Relaxed surfaces of Sc2BiS (R-3m)

Miller indices refer to the conventional cell with roughly a = 3.9 Å, c = 20.4 Å. A slab's termination, or an adsorbate's site, needn't be the most stable one. Unless it was free, the lattice is the bulk crystal's, which may come from another functional.

A (10-14) slab (6 Bi, 6 S and 12 Sc atoms), relaxed in r2SCAN+rVV10:
24
Lattice="3.8829 0 0 0 8.0122 0 0 0 29.1309" pbc="T T F"
Bi 1.941 2.303 7.197
S 1.941 6.35 7.627
Sc 0 4.499 7.706
Sc 0 0.175 7.867
Sc 1.941 6.534 10.273
S 0 0.281 10.392
Sc 1.941 2.035 10.371
Bi 0 4.273 10.486
Sc 0 0.376 12.972
S 1.941 2.154 13.117
Bi 1.941 6.156 13.209
Sc 0 3.926 13.366
Sc 1.941 2.204 15.765
Bi 0 7.986 15.922
S 0 3.977 16.014
Sc 1.941 5.755 16.159
Bi 1.941 1.857 18.645
S 1.941 5.85 18.739
Sc 0 4.096 18.76
Sc 0 7.609 18.858
Sc 1.941 5.955 21.264
Sc 1.941 1.632 21.425
S 0 7.792 21.504
Bi 0 3.827 21.934
